Relaxed structures: Fd-3m MgAl2O4(110) on P-4m2 AlInP2(112) [zincblende (110)]

1 cell of MgAl2O4(110) on 1 of AlInP2(112), with [1-10] along [1-10]; the film is strained by −0.5% and −0.8% in the plane and +0.4% along its normal. The learned potential PET-MAD placed the film on the substrate, for up to three pairs of terminations. DFT then relaxed up to 6 Å on each side of the interface, with the rest of the substrate held and the rest of the film rigid, and the same atoms of each slab alone.

The strained slab of Fd-3m MgAl2O4(110) alone (28 Al, 14 Mg and 56 O atoms), relaxed in r2SCAN+rVV10:
98
Lattice="5.6563 0 0 0 8.0216 0 0 0 33.6" pbc="T T F"
O 1.651 3.759 6.798
O 0.896 0.416 7.016
Al 0.973 2.213 7.142
Mg 0.907 5.18 7.998
O 5.11 2.185 8.099
Mg 3.42 3.357 8.061
O 5.025 6.354 8.226
Al 5.195 0.112 8.293
O 2.333 6.387 8.331
Al 2.12 0.1 8.433
O 2.165 1.958 8.481
O 3.705 0.13 9.373
Al 3.697 6.186 9.522
O 0.745 0.367 9.637
Al 0.825 2.249 9.779
O 0.826 4.114 9.769
O 3.644 4.316 9.752
Mg 3.646 1.203 11.036
O 2.09 2.343 11.137
O 5.191 2.351 11.092
Al 2.237 4.266 11.069
Al 5.053 4.253 11.057
O 2.407 6.144 11.08
O 4.894 6.125 11.062
Mg 0.812 7.181 11.142
O 0.814 4.136 12.353
O 3.644 4.356 12.351
Al 0.815 2.241 12.507
Al 3.643 6.252 12.507
O 3.643 0.126 12.661
O 0.815 0.345 12.663
Al 2.229 0.235 13.938
Al 5.057 0.236 13.938
O 2.079 2.134 13.939
O 5.206 2.135 13.938
Mg 3.641 3.255 13.938
Mg 0.816 5.238 13.938
O 2.379 6.356 13.938
O 4.908 6.359 13.937
O 3.642 0.125 15.215
O 0.816 0.345 15.213
Al 0.815 2.241 15.369
Al 3.643 6.252 15.369
O 0.815 4.137 15.523
O 3.643 4.356 15.525
Mg 3.644 1.227 16.8
O 2.08 2.348 16.799
O 5.207 2.346 16.8
Al 2.228 4.247 16.8
Al 5.057 4.246 16.8
O 2.378 6.146 16.8
O 4.907 6.145 16.801
Mg 0.813 7.266 16.799
O 0.814 4.136 18.077
O 3.644 4.356 18.075
Al 0.815 2.241 18.231
Al 3.643 6.252 18.231
O 3.643 0.126 18.385
O 0.815 0.345 18.387
Al 2.229 0.235 19.662
Al 5.057 0.236 19.662
O 2.079 2.134 19.663
O 5.206 2.135 19.662
Mg 3.641 3.255 19.661
Mg 0.816 5.238 19.662
O 2.379 6.356 19.662
O 4.908 6.359 19.661
O 3.642 0.125 20.939
O 0.816 0.345 20.937
Al 0.815 2.241 21.093
Al 3.643 6.252 21.093
O 0.815 4.137 21.247
O 3.643 4.356 21.248
O 2.098 2.344 22.454
O 5.194 2.354 22.504
Al 2.238 4.27 22.525
Al 5.051 4.255 22.539
O 2.405 6.146 22.516
O 4.896 6.125 22.532
Mg 0.813 7.182 22.457
Mg 3.653 1.203 22.56
Al 0.834 2.252 23.808
O 0.825 4.116 23.822
O 3.644 4.319 23.842
O 0.743 0.374 23.953
Al 3.7 6.188 24.069
O 3.708 0.131 24.22
O 2.167 1.956 25.115
Al 2.123 0.108 25.155
Al 5.195 0.118 25.299
O 2.331 6.392 25.257
O 5.023 6.357 25.375
O 5.101 2.19 25.517
Mg 3.419 3.357 25.528
Mg 0.907 5.18 25.583
Al 0.973 2.219 26.447
O 0.895 0.416 26.576
O 1.657 3.761 26.79
